Relaxed structures: P-4m2 AlInAs2(112) [zincblende (110)] on P41212 SiO2(100)

2 cells of AlInAs2(112) on 3 of SiO2(100), with [11-1] along [011]; the film is strained by +3.5% and +1.1% in the plane and −1.5% along its normal. The learned potential PET-MAD placed the film on the substrate, for up to three pairs of terminations. DFT then relaxed up to 6 Å on each side of the interface, with the rest of the substrate held and the rest of the film rigid, and the same atoms of each slab alone.

The strained slab of P-4m2 AlInAs2(112) [zincblende (110)] alone (22 Al, 44 As and 22 In atoms), relaxed in r2SCAN+rVV10:
88
Lattice="4.9536 6.8552 0 -9.9073 6.8552 0 0 0 34.56" pbc="T T F"
As -2.295 4.077 6.779
As -7.249 7.505 6.78
As 0.185 7.185 6.922
As -4.769 10.613 6.922
In 0.431 9.733 7.49
In -4.522 13.16 7.49
Al -2.025 6.362 7.591
Al -6.979 9.79 7.592
In -1.159 3.147 8.987
As 1.337 4.089 9.031
In -6.112 6.574 8.987
Al 1.306 6.581 9.04
As -3.617 7.516 9.031
Al -3.648 10.008 9.04
As 3.699 7.362 9.185
As -1.255 10.789 9.185
As 0.115 7.5 11.051
As -4.838 10.928 11.051
As -2.463 3.894 11.196
In -2.378 6.541 11.172
As -7.416 7.322 11.196
In -7.332 9.969 11.172
Al 0.075 10.003 11.159
Al -4.879 13.43 11.159
As 3.812 7.493 13.107
As -1.141 10.92 13.107
Al -1.177 3.135 13.188
Al -6.131 6.563 13.188
In 1.318 6.559 13.193
In -3.635 9.987 13.193
As 1.22 3.916 13.274
As -3.733 7.344 13.274
As -2.389 4.052 15.154
Al -2.425 6.55 15.234
As -7.342 7.48 15.154
Al -7.379 9.978 15.234
In 0.071 9.974 15.24
In -4.883 13.402 15.24
As -0.027 7.331 15.32
As -4.981 10.759 15.32
As 1.317 4.04 17.2
As -3.636 7.467 17.2
In -1.177 3.106 17.286
In -6.131 6.534 17.286
Al 1.281 6.537 17.281
Al -3.672 9.965 17.281
As 3.679 7.319 17.367
As -1.275 10.746 17.367
As 0.07 7.455 19.247
As -4.884 10.882 19.247
In -2.425 6.521 19.333
In -7.378 9.948 19.333
Al 0.034 9.952 19.327
Al -4.92 13.38 19.327
As -2.523 3.878 19.413
As -7.476 7.306 19.413
As 3.776 7.442 21.293
As -1.178 10.869 21.293
Al -1.214 3.084 21.374
Al -6.168 6.512 21.374
In 1.281 6.508 21.379
In -3.672 9.936 21.379
As 1.183 3.865 21.46
As -3.77 7.293 21.46
As -2.389 3.987 23.361
Al -2.46 6.49 23.399
As -7.343 7.415 23.361
Al -7.413 9.918 23.399
In 0.062 9.918 23.4
In -4.891 13.345 23.4
As -0.052 7.269 23.517
As -5.006 10.696 23.517
As 1.264 3.992 25.368
As -3.689 7.419 25.368
Al 1.239 6.482 25.52
As 3.627 7.26 25.542
Al -3.714 9.91 25.52
As -1.326 10.688 25.542
In -1.232 3.044 25.572
In -6.185 6.472 25.572
Al 0.325 9.637 26.996
Al -4.629 13.065 26.996
In -2.093 6.246 27.058
In -7.047 9.673 27.058
As 0.254 7.279 27.631
As -4.699 10.707 27.631
As -2.53 3.762 27.779
As -7.483 7.19 27.779

The interface (22 Al, 44 As, 22 In, 96 O and 48 Si atoms), relaxed in r2SCAN+rVV10:
232
Lattice="4.9536 6.8552 0 -9.9073 6.8552 0 0 0 56" pbc="T T F"
O -6.232 7.179 6.945
O -1.278 7.179 6.945
O 3.676 7.179 6.945
Si -5.951 7.031 8.422
Si -0.997 7.031 8.422
Si 3.956 7.031 8.422
O -9.335 6.581 8.892
O -4.381 6.581 8.892
O 0.573 6.581 8.892
O -6.78 5.717 9.205
O -1.826 5.717 9.205
O 3.128 5.717 9.205
O -1.304 1.395 9.492
Si -3.35 5.606 9.497
Si 1.604 5.606 9.497
O -6.258 8.251 9.492
O -1.305 8.251 9.492
Si -3.35 12.461 9.497
O -3.793 4.533 10.545
O 1.16 4.533 10.545
O -3.793 11.389 10.545
Si -1.573 1.703 11.03
Si -6.527 8.559 11.03
Si -1.573 8.559 11.03
O -8.092 8.934 11.265
O -3.138 8.934 11.265
O 1.815 8.934 11.265
O -0.68 2.967 11.51
O -5.633 9.822 11.51
O -0.68 9.822 11.51
Si -4.078 3.332 11.621
Si 0.876 3.332 11.621
Si -4.078 10.187 11.621
O -6.164 7.269 11.944
O -1.21 7.269 11.944
O 3.744 7.269 11.944
O -3.779 3.877 13.095
O 1.174 3.877 13.095
O -3.779 10.733 13.095
Si -5.918 6.855 13.491
Si -0.964 6.855 13.491
Si 3.989 6.855 13.491
O -4.385 6.405 13.701
O 0.569 6.405 13.701
O -4.385 13.261 13.701
O -6.862 5.591 13.829
O -1.908 5.591 13.829
O 3.046 5.591 13.829
Si -3.441 5.141 14.039
Si 1.512 5.141 14.039
Si -3.441 11.997 14.039
O -1.303 1.264 14.434
O -6.256 8.119 14.434
O -1.303 8.119 14.434
O -3.651 4.691 15.572
O 1.302 4.691 15.572
O -3.651 11.547 15.572
Si -1.512 1.714 15.967
Si -6.466 8.569 15.967
Si -1.513 8.569 15.967
O -3.046 2.164 16.177
O -7.999 9.019 16.177
O -3.046 9.019 16.177
O -0.569 2.978 16.305
O -5.523 9.833 16.305
O -0.569 9.833 16.305
Si -3.989 3.428 16.516
Si 0.964 3.428 16.516
Si -3.989 10.283 16.516
O -6.128 7.305 16.911
O -1.174 7.305 16.911
O 3.779 7.305 16.911
O -3.779 3.877 18.049
O 1.174 3.877 18.049
O -3.779 10.733 18.049
Si -5.918 6.855 18.444
Si -0.964 6.855 18.444
Si 3.989 6.855 18.444
O -4.385 6.405 18.654
O 0.569 6.405 18.654
O -4.385 13.261 18.654
O -6.862 5.591 18.782
O -1.908 5.591 18.782
O 3.046 5.591 18.782
Si -3.441 5.141 18.992
Si 1.512 5.141 18.992
Si -3.441 11.997 18.992
O -1.303 1.264 19.388
O -6.256 8.119 19.388
O -1.303 8.119 19.388
O -3.651 4.691 20.526
O 1.302 4.691 20.526
O -3.651 11.547 20.526
Si -1.512 1.714 20.921
Si -6.466 8.569 20.921
Si -1.513 8.569 20.921
O -3.046 2.164 21.131
O -7.999 9.019 21.131
O -3.046 9.019 21.131
O -0.569 2.978 21.259
O -5.523 9.833 21.259
O -0.569 9.833 21.259
Si -3.989 3.428 21.469
Si 0.964 3.428 21.469
Si -3.989 10.283 21.469
O -6.194 7.376 21.941
O -1.075 7.38 21.927
O 3.735 7.439 22.04
O -3.704 3.783 23.005
O 1.177 3.794 23.01
O -4.17 6.319 23.012
O -3.759 10.8 22.977
Si -5.7 6.743 23.328
O -1.686 5.38 23.448
Si -0.766 6.706 23.361
O 3.235 5.362 23.522
O 0.79 6.322 23.536
O -9.237 6.502 23.532
Si 4.032 6.771 23.483
Si -3.263 5.175 23.68
O -6.742 5.556 23.665
Si 1.704 5.03 23.891
Si -3.356 12.075 23.893
O -1.158 7.632 24.611
O -5.573 7.691 24.618
O 3.499 7.563 24.813
O -0.623 10.129 25.215
O -3.636 5.102 25.253
O -7.772 8.761 25.279
O -3.125 9.191 25.274
O 1.589 4.537 25.428
O -3.64 11.726 25.447
O -3.097 2.579 25.559
Si -1.571 8.85 25.558
O -0.39 2.869 25.655
Si -6.241 8.549 25.802
Si -1.675 1.911 25.887
Si -4.181 3.728 25.912
O -5.545 10.012 25.902
Si 1.196 3.048 25.969
Si -3.963 10.303 26.156
O 1.534 2.823 27.513
O -4.415 3.972 27.48
O -3.564 10.164 27.707
As -5.616 7.672 27.965
In -1.755 9.103 28.096
As -0.064 5.282 28.238
As -7.249 5.795 28.204
As -1.776 1.627 28.286
Al -4.913 5.303 28.498
In 2.367 5.991 28.716
Al 0.375 2.891 28.795
Al -3.334 2.588 30.215
In -5.935 9.297 30.16
Al -8.392 6.114 30.343
As -3.415 5.056 30.399
As -5.781 11.953 30.411
In -0.979 6.146 30.46
As -0.844 8.796 30.479
As -8.429 8.557 30.584
As -2.255 1.619 32.273
As -7.231 5.116 32.328
Al 2.797 5.962 32.388
As -4.604 8.663 32.411
Al -2.234 9.503 32.441
As 0.365 5.297 32.545
In -4.74 6.019 32.454
In 0.167 2.677 32.559
As -0.992 8.532 34.386
As -5.945 11.96 34.386
In -3.451 2.611 34.472
In -8.405 6.038 34.472
Al -0.956 6.035 34.466
Al -5.909 9.462 34.466
As -3.353 5.253 34.552
As -8.307 8.681 34.552
As 0.256 5.117 36.432
As -4.698 8.545 36.432
Al 0.292 2.62 36.513
Al -4.662 6.047 36.513
In 2.75 6.051 36.518
In -2.203 9.479 36.518
As -2.106 1.838 36.599
As -7.059 5.266 36.599
As -3.45 5.13 38.479
As -8.404 8.558 38.479
Al -3.414 2.632 38.559
Al -8.368 6.06 38.559
In -0.956 6.064 38.565
As -0.858 8.706 38.645
In -5.91 9.491 38.565
As -5.812 12.134 38.645
As -2.203 1.715 40.525
As -7.156 5.143 40.525
In 0.292 2.649 40.611
In -4.662 6.076 40.611
Al 2.787 6.073 40.606
Al -2.167 9.5 40.606
As 0.39 5.292 40.692
As -4.564 8.719 40.692
As -0.955 8.583 42.572
As -5.909 12.011 42.572
In -3.414 2.662 42.658
As -3.316 5.304 42.738
In -8.368 6.089 42.658
Al -0.919 6.085 42.652
As -8.27 8.732 42.738
Al -5.872 9.513 42.652
As 0.256 5.182 44.64
As -4.698 8.61 44.64
Al 0.327 2.679 44.677
Al -4.627 6.107 44.677
In 2.758 6.107 44.679
In -2.195 9.535 44.679
As -2.08 1.901 44.795
As -7.034 5.329 44.795
As -3.397 5.178 46.646
As -8.351 8.606 46.646
Al -3.372 2.688 46.799
Al -8.326 6.115 46.799
As -0.807 8.765 46.821
As -5.76 12.192 46.821
In -0.901 6.126 46.851
In -5.855 9.553 46.851
In -0.04 2.924 48.336
In -4.993 6.351 48.336
Al 2.496 6.388 48.275
Al -2.458 9.815 48.275
As -2.387 1.89 48.91
As -7.341 5.318 48.91
As 0.397 5.407 49.057
As -4.557 8.835 49.057
